Relaxed structures from a DFT study of an adlayer of TiCp on Si-terminated TiSi(210) (axes b < c < a)

They can include metastable forms and reference structures, such as a clean host or a free molecule. Learned potentials proposed many of the starting structures, and made any amorphous part.

A slab (C35H35Si64Ti71, net moment 1.5 μB), relaxed in rev-vdW-DF2 with the first 72 atoms held:
205
Lattice="13.9654 0 0 -0.3216 13.9617 0 0 0 27.5" pbc="T T F"
Si 6.966 1.031 6
Si 13.211 1.752 6
Si 3.394 4.522 6
Si 9.639 5.242 6
Si -0.178 8.012 6
Si 6.067 8.733 6
Si 10.216 11.503 6
Si 2.496 12.223 6
Ti 4.547 0.161 6.142
Ti 8.825 2.804 6.142
Ti 0.975 3.652 6.142
Ti 5.253 6.295 6.142
Ti 11.369 7.142 6.142
Ti 1.682 9.785 6.142
Ti 7.797 10.633 6.142
Ti 12.075 13.275 6.142
Ti 1.365 0.478 6.636
Ti 5.644 3.121 6.636
Ti 11.759 3.969 6.636
Ti 2.072 6.612 6.636
Ti 8.187 7.459 6.636
Ti 12.466 10.102 6.636
Ti 4.616 10.95 6.636
Ti 8.894 13.593 6.636
Si 10.945 1.531 6.778
Si 3.225 2.251 6.778
Si 7.373 5.021 6.778
Si 13.618 5.742 6.778
Si 3.802 8.511 6.778
Si 10.047 9.232 6.778
Si 0.23 12.002 6.778
Si 6.475 12.723 6.778
Si 1.505 2.589 8.426
Si 7.75 3.309 8.426
Si 11.899 6.079 8.426
Si 4.179 6.8 8.426
Si 8.327 9.57 8.426
Si 0.607 10.29 8.426
Si 4.755 13.06 8.426
Si 11.001 13.781 8.426
Ti 6.936 0.871 8.568
Ti 13.052 1.719 8.568
Ti 3.365 4.362 8.568
Ti 9.48 5.209 8.568
Ti 13.758 7.852 8.568
Ti 5.908 8.7 8.568
Ti 10.186 11.343 8.568
Ti 2.336 12.19 8.568
Ti 3.755 1.188 9.062
Ti 9.87 2.036 9.062
Ti 0.183 4.679 9.062
Ti 6.298 5.526 9.062
Ti 10.577 8.169 9.062
Ti 2.727 9.017 9.062
Ti 7.005 11.66 9.062
Ti 13.12 12.507 9.062
Si 1.336 0.318 9.204
Si 5.484 3.088 9.204
Si 11.73 3.809 9.204
Si 1.913 6.579 9.204
Si 8.158 7.299 9.204
Si 12.306 10.069 9.204
Si 4.586 10.79 9.204
Si 8.735 13.559 9.204
Si 13.582 0.656 10.852
Si 5.862 1.377 10.852
Si 10.01 4.146 10.852
Si 2.29 4.867 10.852
Si 6.438 7.637 10.852
Si 12.683 8.357 10.852
Si 2.866 11.127 10.852
Si 9.112 11.848 10.852
Ti 1.448 2.428 11.041
Ti 11.848 5.92 11.037
Ti 4.009 6.78 10.977
Ti 0.462 10.227 11.024
Ti 4.738 12.894 10.999
Ti 10.835 13.758 11.002
Ti 7.595 3.232 11.054
Ti 8.273 9.407 11.055
Ti 8.009 0.12 11.532
Ti 12.274 2.767 11.526
Ti 4.41 3.589 11.523
Ti 8.693 6.24 11.529
Ti 0.857 7.107 11.527
Ti 5.146 9.744 11.532
Ti 11.234 10.562 11.531
Ti 1.552 13.228 11.543
Si 3.59 1.173 11.621
Si 0.044 4.657 11.611
Si 6.282 5.354 11.593
Si 13.104 12.351 11.562
Si 9.848 1.903 11.677
Si 10.421 8.121 11.651
Si 2.711 8.885 11.67
Si 6.878 11.629 11.669
Si 4.539 5.65 13.176
Si 11.427 12.638 13.229
Si 3.584 13.418 13.227
Ti 13.576 0.499 13.35
Ti 6.353 7.472 13.318
Ti 12.534 8.337 13.317
Ti 5.691 1.329 13.385
Si 0.379 3.001 13.415
Ti 9.97 4.051 13.361
Ti 2.119 4.915 13.384
Si 1.04 9.201 13.449
Ti 2.861 11.001 13.42
Ti 9.036 11.796 13.36
Si 8.189 2.184 13.489
Si 10.743 6.49 13.516
Si 7.231 9.971 13.507
Ti 13.696 11.334 13.735
Ti 12.911 5.236 13.755
Ti 10.553 0.772 13.885
Ti 2.498 1.65 13.893
Ti 6.773 4.282 13.866
Ti 3.322 7.752 13.901
Ti 9.384 8.709 13.897
Ti 5.741 12.258 13.898
Si 12.065 2.831 14.233
Si 8.45 6.226 14.193
Si 0.725 6.989 14.236
Si 5.005 9.683 14.201
Si 7.737 13.859 14.218
Si 4.363 3.478 14.277
Si 11.317 10.459 14.318
Si 1.376 13.191 14.398
Ti 4.891 5.967 15.574
Ti 12.052 12.928 15.603
Ti 3.934 13.765 15.631
Ti 13.453 9.319 15.66
Ti 13.871 1.777 15.798
Ti 6.968 8.247 15.799
H 10.171 1.157 15.895
Ti 6.845 1.497 15.864
H 3.054 8.415 15.927
H 10.162 8.427 15.92
H 6.233 11.714 15.905
H 3.046 1.969 15.985
H 1.673 4.27 15.978
H 7.105 4.666 15.986
H 8.803 10.747 16.184
C 10.831 0.36 16.311
H 9.394 3.267 16.253
C 3.597 7.531 16.344
C 5.385 12.301 16.334
C 9.198 8.568 16.449
C 2.055 2.132 16.481
C 7.212 3.694 16.517
H 3.718 10.792 16.499
C 1.429 3.412 16.593
H 1.973 6.028 16.605
C 8.561 9.823 16.698
H 9.074 12.642 16.657
C 8.462 3.05 16.772
C 4.158 11.729 16.831
C 12.106 0.684 16.947
C 2.96 6.366 16.887
C 10.026 13.105 16.898
C 4.922 7.634 16.979
C 5.595 13.572 17.038
H 12.327 1.779 17.09
H 5.364 8.649 17.129
H 6.649 13.894 17.239
H 11.884 7.263 17.3
C 6.251 3.153 17.436
H 8.938 6.565 17.447
C 8.643 7.61 17.365
C 1.472 1.287 17.49
H 5.2 3.427 17.488
H 0.598 7.05 17.474
C 12.581 8.079 17.482
C 0.429 3.341 17.584
C 0.028 7.968 17.553
H 1.723 0.245 17.667
C 12.241 9.442 17.685
C 7.579 9.632 17.692
H 11.232 9.84 17.673
C 8.262 2.085 17.782
C 3.846 5.728 17.772
C 0.566 9.262 17.787
C 3.601 12.621 17.766
C 10.982 12.651 17.827
H 13.716 4.141 17.876
C 5.033 6.487 17.86
H 1.623 9.505 17.879
C 13.447 10.176 17.877
C 12.049 13.575 17.884
C 4.452 13.738 17.916
C 7.667 8.273 18.13
H 6.91 10.395 18.086
H 13.529 11.243 18.055
H 9.015 1.408 18.181
C 0.491 2.037 18.163
C 6.904 2.179 18.212
H 3.651 4.781 18.273
H 2.635 12.486 18.252
H 5.901 6.205 18.45
H 10.92 11.726 18.394
H 4.566 0.637 18.549
H 12.931 13.477 18.513
H 7.065 7.837 18.921
H 6.454 1.567 18.988
H 13.812 1.677 18.96

A slab (C35H35Si64Ti71, net moment 3.4 μB), relaxed in rev-vdW-DF2 with the first 72 atoms held:
205
Lattice="13.9654 0 0 -0.3216 13.9617 0 0 0 27.5" pbc="T T F"
Si 6.966 1.031 6
Si 13.211 1.752 6
Si 3.394 4.522 6
Si 9.639 5.242 6
Si -0.178 8.012 6
Si 6.067 8.733 6
Si 10.216 11.503 6
Si 2.496 12.223 6
Ti 4.547 0.161 6.142
Ti 8.825 2.804 6.142
Ti 0.975 3.652 6.142
Ti 5.253 6.295 6.142
Ti 11.369 7.142 6.142
Ti 1.682 9.785 6.142
Ti 7.797 10.633 6.142
Ti 12.075 13.275 6.142
Ti 1.365 0.478 6.636
Ti 5.644 3.121 6.636
Ti 11.759 3.969 6.636
Ti 2.072 6.612 6.636
Ti 8.187 7.459 6.636
Ti 12.466 10.102 6.636
Ti 4.616 10.95 6.636
Ti 8.894 13.593 6.636
Si 10.945 1.531 6.778
Si 3.225 2.251 6.778
Si 7.373 5.021 6.778
Si 13.618 5.742 6.778
Si 3.802 8.511 6.778
Si 10.047 9.232 6.778
Si 0.23 12.002 6.778
Si 6.475 12.723 6.778
Si 1.505 2.589 8.426
Si 7.75 3.309 8.426
Si 11.899 6.079 8.426
Si 4.179 6.8 8.426
Si 8.327 9.57 8.426
Si 0.607 10.29 8.426
Si 4.755 13.06 8.426
Si 11.001 13.781 8.426
Ti 6.936 0.871 8.568
Ti 13.052 1.719 8.568
Ti 3.365 4.362 8.568
Ti 9.48 5.209 8.568
Ti 13.758 7.852 8.568
Ti 5.908 8.7 8.568
Ti 10.186 11.343 8.568
Ti 2.336 12.19 8.568
Ti 3.755 1.188 9.062
Ti 9.87 2.036 9.062
Ti 0.183 4.679 9.062
Ti 6.298 5.526 9.062
Ti 10.577 8.169 9.062
Ti 2.727 9.017 9.062
Ti 7.005 11.66 9.062
Ti 13.12 12.507 9.062
Si 1.336 0.318 9.204
Si 5.484 3.088 9.204
Si 11.73 3.809 9.204
Si 1.913 6.579 9.204
Si 8.158 7.299 9.204
Si 12.306 10.069 9.204
Si 4.586 10.79 9.204
Si 8.735 13.559 9.204
Si 13.582 0.656 10.852
Si 5.862 1.377 10.852
Si 10.01 4.146 10.852
Si 2.29 4.867 10.852
Si 6.438 7.637 10.852
Si 12.683 8.357 10.852
Si 2.866 11.127 10.852
Si 9.112 11.848 10.852
Ti 1.449 2.425 11.041
Ti 7.601 3.236 11.039
Ti 11.855 5.914 11.045
Ti 4.008 6.773 10.986
Ti 0.458 10.224 11.027
Ti 4.729 12.89 11.021
Ti 10.828 13.766 10.999
Ti 8.278 9.408 11.059
Ti 7.994 0.123 11.536
Ti 12.273 2.755 11.534
Ti 4.412 3.58 11.515
Ti 8.7 6.248 11.536
Ti 0.85 7.098 11.52
Ti 5.144 9.735 11.512
Ti 11.228 10.556 11.534
Ti 1.542 13.22 11.545
Si 3.597 1.154 11.595
Si 0.055 4.629 11.623
Si 6.279 5.36 11.56
Si 13.09 12.35 11.558
Si 9.831 1.909 11.679
Si 10.428 8.115 11.656
Si 2.7 8.881 11.665
Si 6.872 11.624 11.666
Si 4.571 5.652 13.199
Si 11.39 12.639 13.215
Ti 6.388 7.475 13.291
Ti 12.544 8.34 13.317
Si 3.595 13.428 13.273
Ti 13.537 0.48 13.357
Ti 5.695 1.315 13.356
Ti 10.007 4.034 13.395
Ti 2.148 4.88 13.39
Ti 2.85 11.007 13.437
Ti 8.978 11.855 13.388
Si 8.171 2.218 13.528
Si 0.411 2.975 13.519
Si 10.761 6.498 13.541
Si 1.046 9.196 13.466
Si 7.235 9.976 13.519
Ti 13.674 11.335 13.728
Ti 2.579 1.69 13.815
Ti 6.837 4.369 13.772
Ti 12.907 5.191 13.758
Ti 10.467 0.754 13.864
Ti 3.324 7.72 13.868
Ti 9.394 8.733 13.902
Ti 5.71 12.211 13.877
Si 5.004 9.622 14.146
Si 12.121 2.718 14.218
Si 8.486 6.247 14.242
Si 0.721 6.964 14.205
Si 7.582 13.93 14.226
Si 4.452 3.462 14.292
Si 11.313 10.475 14.301
Si 1.361 13.205 14.364
Ti 4.986 5.802 15.609
Ti 12.029 12.944 15.574
Ti 13.434 9.33 15.658
Ti 3.622 13.737 15.733
Ti 0.77 1.299 15.788
Ti 6.515 2.511 15.769
Ti 6.988 8.072 15.813
H 2.996 8.224 15.836
H 5.806 11.437 15.839
H 9.992 1.039 15.872
H 9.987 9.16 15.857
H 3.182 10.697 16.029
H 2.594 3.723 16.153
C 10.702 0.318 16.343
C 3.568 7.355 16.258
C 4.996 12.015 16.338
C 9.055 8.886 16.409
H 2.005 5.761 16.451
H 7.966 10.85 16.524
C 3.657 11.533 16.544
H 9.134 12.426 16.475
H 9.4 3.197 16.626
C 2.073 2.999 16.766
C 2.955 6.168 16.784
C 10.008 12.976 16.808
C 8.113 9.847 16.912
H 12.286 1.716 17.035
C 4.834 7.536 16.969
C 11.867 0.716 17.076
H 3.705 1.529 17.101
C 8.436 3.033 17.105
H 7.574 5.093 17.148
H 9.52 6.796 17.087
H 5.274 8.552 17.064
C 2.624 1.75 17.182
H 0.105 3.974 17.198
C 8.915 7.694 17.192
C 0.783 3.133 17.336
H 12.078 7.154 17.308
C 5.239 13.032 17.313
C 7.462 4.034 17.364
H 0.812 7.134 17.393
H 6.185 13.544 17.436
H 8.447 0.836 17.533
C 0.176 8.002 17.512
C 12.721 8.012 17.487
C 7.926 1.789 17.565
C 3.073 12.299 17.578
C 0.624 9.328 17.747
C 12.291 9.344 17.724
C 10.98 12.547 17.733
C 3.799 5.623 17.769
H 1.664 9.645 17.814
H 11.253 9.662 17.763
C 4.931 6.451 17.913
C 7.372 9.231 17.936
C 13.447 10.162 17.886
H 2.05 12.194 17.929
C 11.93 13.589 17.903
C 1.662 1.129 18.043
C 6.351 3.402 17.993
C 0.544 1.984 18.137
C 6.637 2.022 18.114
C 7.867 7.9 18.107
H 13.458 11.229 18.083
C 4.052 13.208 18.062
H 10.996 11.589 18.242
H 3.603 4.695 18.301
H 5.449 3.881 18.35
H 6.565 9.693 18.503
H 1.77 0.18 18.557
H 6.001 1.292 18.602
H 5.751 6.265 18.598
H 12.791 13.553 18.567
H 13.623 1.802 18.737
H 7.527 7.182 18.848
H 3.901 13.929 18.864

A slab (C40H40Si64Ti72), relaxed in rev-vdW-DF2 with the first 72 atoms held:
216
Lattice="13.9654 0 0 -0.3216 13.9617 0 0 0 27.5" pbc="T T F"
Si 6.966 1.031 6
Si 13.211 1.752 6
Si 3.394 4.522 6
Si 9.639 5.242 6
Si -0.178 8.012 6
Si 6.067 8.733 6
Si 10.216 11.503 6
Si 2.496 12.223 6
Ti 4.547 0.161 6.142
Ti 8.825 2.804 6.142
Ti 0.975 3.652 6.142
Ti 5.253 6.295 6.142
Ti 11.369 7.142 6.142
Ti 1.682 9.785 6.142
Ti 7.797 10.633 6.142
Ti 12.075 13.275 6.142
Ti 1.365 0.478 6.636
Ti 5.644 3.121 6.636
Ti 11.759 3.969 6.636
Ti 2.072 6.612 6.636
Ti 8.187 7.459 6.636
Ti 12.466 10.102 6.636
Ti 4.616 10.95 6.636
Ti 8.894 13.593 6.636
Si 10.945 1.531 6.778
Si 3.225 2.251 6.778
Si 7.373 5.021 6.778
Si 13.618 5.742 6.778
Si 3.802 8.511 6.778
Si 10.047 9.232 6.778
Si 0.23 12.002 6.778
Si 6.475 12.723 6.778
Si 1.505 2.589 8.426
Si 7.75 3.309 8.426
Si 11.899 6.079 8.426
Si 4.179 6.8 8.426
Si 8.327 9.57 8.426
Si 0.607 10.29 8.426
Si 4.755 13.06 8.426
Si 11.001 13.781 8.426
Ti 6.936 0.871 8.568
Ti 13.052 1.719 8.568
Ti 3.365 4.362 8.568
Ti 9.48 5.209 8.568
Ti 13.758 7.852 8.568
Ti 5.908 8.7 8.568
Ti 10.186 11.343 8.568
Ti 2.336 12.19 8.568
Ti 3.755 1.188 9.062
Ti 9.87 2.036 9.062
Ti 0.183 4.679 9.062
Ti 6.298 5.526 9.062
Ti 10.577 8.169 9.062
Ti 2.727 9.017 9.062
Ti 7.005 11.66 9.062
Ti 13.12 12.507 9.062
Si 1.336 0.318 9.204
Si 5.484 3.088 9.204
Si 11.73 3.809 9.204
Si 1.913 6.579 9.204
Si 8.158 7.299 9.204
Si 12.306 10.069 9.204
Si 4.586 10.79 9.204
Si 8.735 13.559 9.204
Si 13.582 0.656 10.852
Si 5.862 1.377 10.852
Si 10.01 4.146 10.852
Si 2.29 4.867 10.852
Si 6.438 7.637 10.852
Si 12.683 8.357 10.852
Si 2.866 11.127 10.852
Si 9.112 11.848 10.852
Ti 1.482 2.426 10.99
Ti 7.587 3.283 10.99
Ti 11.83 5.926 11.044
Ti 4.027 6.728 11.045
Ti 8.304 9.406 10.99
Ti 0.444 10.264 10.99
Ti 4.687 12.907 11.044
Ti 10.849 13.709 11.045
Ti 7.982 0.109 11.529
Ti 12.265 2.746 11.529
Ti 4.435 3.622 11.53
Ti 8.715 6.263 11.528
Ti 0.838 7.09 11.529
Ti 5.122 9.727 11.529
Ti 11.257 10.602 11.53
Ti 1.572 13.244 11.528
Si 9.862 1.866 11.606
Si 0.013 4.667 11.606
Si 2.718 8.847 11.606
Si 6.835 11.648 11.606
Si 3.621 1.173 11.662
Si 6.285 5.393 11.662
Si 10.443 8.154 11.662
Si 13.107 12.374 11.662
Si 8.147 2.169 13.218
Si 0.354 2.959 13.217
Si 1.003 9.149 13.218
Si 7.176 9.94 13.217
Ti 13.587 0.538 13.372
Ti 5.743 1.381 13.373
Ti 9.99 3.976 13.361
Ti 2.119 4.843 13.359
Ti 6.443 7.519 13.372
Ti 12.565 8.362 13.373
Ti 2.846 10.957 13.361
Ti 8.941 11.824 13.359
Si 4.617 5.706 13.469
Si 10.796 6.492 13.465
Si 11.439 12.687 13.469
Si 3.653 13.473 13.465
Ti 10.351 0.792 13.866
Ti 2.495 1.81 13.888
Ti 6.948 4.282 13.887
Ti 12.894 5.131 13.867
Ti 3.208 7.773 13.866
Ti 9.317 8.791 13.888
Ti -0.196 11.263 13.887
Ti 5.751 12.111 13.867
Si 4.436 3.456 14.204
Si 8.55 6.26 14.198
Si 11.258 10.437 14.204
Si 1.406 13.241 14.198
Si 12.137 2.688 14.26
Si 0.784 6.961 14.258
Si 4.994 9.669 14.26
Si 7.605 13.942 14.258
Ti 8.458 2.508 15.647
Ti 0.675 3.273 15.648
Ti 1.314 9.488 15.647
Ti 7.497 10.254 15.647
Ti 3.18 5.116 15.833
Ti 10.245 5.064 15.83
Ti 3.1 12.044 15.83
Ti 10.002 12.097 15.833
H 10.527 1.342 15.894
H 3.123 1.413 15.871
H 6.538 4.908 15.868
H 13.448 5.312 15.896
H 3.384 8.323 15.895
H 9.946 8.394 15.872
H 13.359 11.889 15.869
H 6.304 12.294 15.897
H 5.243 0.571 16.209
H 5.64 6.967 16.222
H 12.069 7.551 16.209
H 12.462 13.949 16.222
C 2.239 1.931 16.313
C 7.08 4.04 16.313
C 9.061 8.912 16.314
C -0.064 11.02 16.313
C 10.598 0.351 16.425
C 12.455 5.371 16.426
C 3.455 7.332 16.426
C 5.311 12.352 16.427
H 0.758 0.271 16.574
H 5.457 2.521 16.59
H 7.58 7.252 16.575
H 12.278 9.501 16.591
C 11.845 6.628 16.734
C 4.717 6.737 16.743
C 4.699 13.61 16.735
C 11.539 13.718 16.743
C 1.09 1.261 16.866
C 6.441 2.878 16.875
C 7.912 8.242 16.866
C 13.262 9.858 16.875
C 2.371 3.222 17.005
C 8.372 4.207 16.998
C 9.193 10.204 17.005
C 1.228 11.187 16.998
H 3.413 3.601 17.197
H 8.723 5.26 17.186
H 10.234 10.583 17.197
H 1.579 12.24 17.186
C 2.488 6.789 17.345
C 9.309 13.771 17.344
H 8.568 0.035 17.359
H 12.162 3.343 17.375
C 11.922 4.403 17.351
H 1.425 7.016 17.361
H 5.019 10.325 17.375
C 4.778 11.384 17.351
C 0.491 2.106 17.813
C 7.305 2.304 17.82
C 4.524 5.801 17.777
C 10.909 6.431 17.766
C 7.312 9.088 17.812
C 0.161 9.284 17.82
C 11.345 12.784 17.777
C 3.763 13.411 17.767
C 8.478 3.088 17.918
C 1.246 3.297 17.92
C 1.333 10.068 17.918
C 8.067 10.279 17.919
H 3.426 0.205 18.191
C 10.99 5.063 18.17
H 5.285 5.154 18.208
C 3.153 5.867 18.171
H 10.251 7.187 18.191
C 3.846 12.043 18.17
H 12.107 12.136 18.209
C 9.974 12.849 18.171
H 13.527 1.891 18.339
H 6.382 8.872 18.338
H 7.115 1.373 18.353
H -0.029 8.353 18.353
H 9.333 2.845 18.544
H 0.979 4.143 18.549
H 2.189 9.825 18.544
H 7.8 11.125 18.548
H 10.393 4.61 18.955
H 2.7 5.267 18.954
H 3.249 11.589 18.955
H 9.521 12.249 18.954

A slab (C40H40Si64Ti72), relaxed in rev-vdW-DF2 with the first 72 atoms held:
216
Lattice="13.9654 0 0 -0.3216 13.9617 0 0 0 27.5" pbc="T T F"
Si 6.966 1.031 6
Si 13.211 1.752 6
Si 3.394 4.522 6
Si 9.639 5.242 6
Si -0.178 8.012 6
Si 6.067 8.733 6
Si 10.216 11.503 6
Si 2.496 12.223 6
Ti 4.547 0.161 6.142
Ti 8.825 2.804 6.142
Ti 0.975 3.652 6.142
Ti 5.253 6.295 6.142
Ti 11.369 7.142 6.142
Ti 1.682 9.785 6.142
Ti 7.797 10.633 6.142
Ti 12.075 13.275 6.142
Ti 1.365 0.478 6.636
Ti 5.644 3.121 6.636
Ti 11.759 3.969 6.636
Ti 2.072 6.612 6.636
Ti 8.187 7.459 6.636
Ti 12.466 10.102 6.636
Ti 4.616 10.95 6.636
Ti 8.894 13.593 6.636
Si 10.945 1.531 6.778
Si 3.225 2.251 6.778
Si 7.373 5.021 6.778
Si 13.618 5.742 6.778
Si 3.802 8.511 6.778
Si 10.047 9.232 6.778
Si 0.23 12.002 6.778
Si 6.475 12.723 6.778
Si 1.505 2.589 8.426
Si 7.75 3.309 8.426
Si 11.899 6.079 8.426
Si 4.179 6.8 8.426
Si 8.327 9.57 8.426
Si 0.607 10.29 8.426
Si 4.755 13.06 8.426
Si 11.001 13.781 8.426
Ti 6.936 0.871 8.568
Ti 13.052 1.719 8.568
Ti 3.365 4.362 8.568
Ti 9.48 5.209 8.568
Ti 13.758 7.852 8.568
Ti 5.908 8.7 8.568
Ti 10.186 11.343 8.568
Ti 2.336 12.19 8.568
Ti 3.755 1.188 9.062
Ti 9.87 2.036 9.062
Ti 0.183 4.679 9.062
Ti 6.298 5.526 9.062
Ti 10.577 8.169 9.062
Ti 2.727 9.017 9.062
Ti 7.005 11.66 9.062
Ti 13.12 12.507 9.062
Si 1.336 0.318 9.204
Si 5.484 3.088 9.204
Si 11.73 3.809 9.204
Si 1.913 6.579 9.204
Si 8.158 7.299 9.204
Si 12.306 10.069 9.204
Si 4.586 10.79 9.204
Si 8.735 13.559 9.204
Si 13.582 0.656 10.852
Si 5.862 1.377 10.852
Si 10.01 4.146 10.852
Si 2.29 4.867 10.852
Si 6.438 7.637 10.852
Si 12.683 8.357 10.852
Si 2.866 11.127 10.852
Si 9.112 11.848 10.852
Ti 1.494 2.42 10.993
Ti 7.589 3.273 11.018
Ti 11.841 5.931 11.028
Ti 4.011 6.746 11.049
Ti 8.316 9.401 10.993
Ti 0.446 10.254 11.018
Ti 4.698 12.912 11.028
Ti 10.833 13.727 11.049
Ti 12.255 2.744 11.504
Ti 4.418 3.613 11.547
Ti 8.705 6.256 11.476
Ti 5.111 9.725 11.504
Ti 11.24 10.594 11.547
Ti 1.561 13.237 11.476
Ti 7.984 0.099 11.564
Si 0.038 4.642 11.556
Si 6.266 5.388 11.632
Ti 0.841 7.08 11.564
Si 6.86 11.622 11.556
Si 13.088 12.369 11.632
Si 3.63 1.153 11.674
Si 9.841 1.879 11.669
Si 10.452 8.133 11.674
Si 2.698 8.86 11.669
Si 0.363 2.954 13.232
Si 7.185 9.935 13.232
Ti 13.555 0.543 13.343
Si 8.161 2.174 13.338
Ti 2.121 4.865 13.349
Ti 6.411 7.524 13.343
Si 1.018 9.155 13.338
Ti 8.943 11.846 13.349
Ti 5.736 1.366 13.405
Ti 9.974 4.034 13.376
Si 4.594 5.701 13.421
Ti 12.558 8.347 13.405
Ti 2.831 11.015 13.376
Si 11.416 12.682 13.421
Si 10.79 6.489 13.535
Si 3.647 13.47 13.535
Ti 12.897 5.125 13.692
Ti 5.753 12.105 13.692
Ti 6.888 4.33 13.84
Ti -0.256 11.31 13.84
Ti 10.332 0.778 13.936
Ti 2.498 1.804 13.886
Ti 3.188 7.759 13.936
Ti 9.32 8.785 13.886
Si 8.509 6.276 14.074
Si 1.365 13.257 14.074
Si 12.126 2.725 14.23
Si 4.982 9.706 14.23
Si 4.479 3.444 14.288
Si 11.301 10.425 14.288
Si 0.715 6.773 14.547
Si 7.537 13.754 14.547
Ti 0.674 3.682 15.588
Ti 7.496 10.662 15.588
Ti 7.241 2.165 15.656
Ti 0.097 9.146 15.656
Ti 3.416 5.365 15.802
Ti 12.36 6.762 15.782
Ti 10.238 12.346 15.802
Ti 5.217 13.743 15.782
H 10.199 1.501 15.921
H 3.025 1.578 15.851
H 3.056 8.482 15.921
H 9.847 8.559 15.851
H 6.638 5.162 15.951
H 13.46 12.143 15.951
H 9.226 4.528 16.071
H 2.083 11.509 16.07
H 12.707 0.596 16.154
H 5.564 7.576 16.154
C 2.174 2.176 16.275
C 8.996 9.157 16.275
C 10.506 0.558 16.432
C 3.363 7.539 16.432
C 7.061 4.288 16.473
C -0.083 11.269 16.473
H 0.591 0.642 16.563
C 8.45 4.015 16.624
H 7.413 7.622 16.563
C 1.306 10.996 16.624
C 11.863 0.186 16.693
C 4.719 7.167 16.693
C 0.989 1.614 16.834
C 7.811 8.595 16.834
C 2.41 3.45 16.939
H 10.937 4.274 16.877
C 9.232 10.431 16.939
H 3.794 11.255 16.877
H 9.557 6.616 17.038
H 2.413 13.597 17.038
H 3.468 3.807 17.054
H 10.29 10.788 17.054
C 11.282 5.22 17.272
C 10.585 6.449 17.343
C 4.139 12.201 17.272
C 3.442 13.43 17.343
C 6.366 3.436 17.395
C 2.543 6.84 17.393
C 13.188 10.417 17.395
C 9.365 13.821 17.393
H 1.461 6.918 17.459
H 8.283 13.898 17.46
C 8.608 2.994 17.583
H 5.294 3.414 17.556
C 1.465 9.974 17.583
H 12.116 10.396 17.556
C 4.732 6.208 17.723
C 11.554 13.189 17.723
C 0.462 2.518 17.777
C 12.578 5.425 17.79
C 7.284 9.499 17.778
C 5.435 12.406 17.79
C 4.647 0.446 17.888
H 9.549 2.563 17.915
C 1.347 3.617 17.887
H 13.325 4.66 17.912
C 11.468 7.427 17.888
H 2.406 9.544 17.915
C 8.169 10.598 17.888
H 6.181 11.641 17.911
H 4.389 1.479 18.103
C 7.324 2.656 18.077
H 5.609 5.72 18.136
H 11.21 8.46 18.103
C 0.181 9.637 18.077
H 12.431 12.701 18.136
C 3.392 6.036 18.173
C 12.7 6.778 18.178
C 10.214 13.017 18.173
C 5.557 13.759 18.178
H 13.488 2.39 18.315
H 6.345 9.371 18.316
H 1.22 4.465 18.553
H 8.042 11.446 18.553
H 6.748 0.215 18.666
H 13.569 7.196 18.666
H 7.122 1.977 18.896
H -0.021 8.958 18.896
H 3.093 5.368 18.976
H 9.915 12.348 18.976
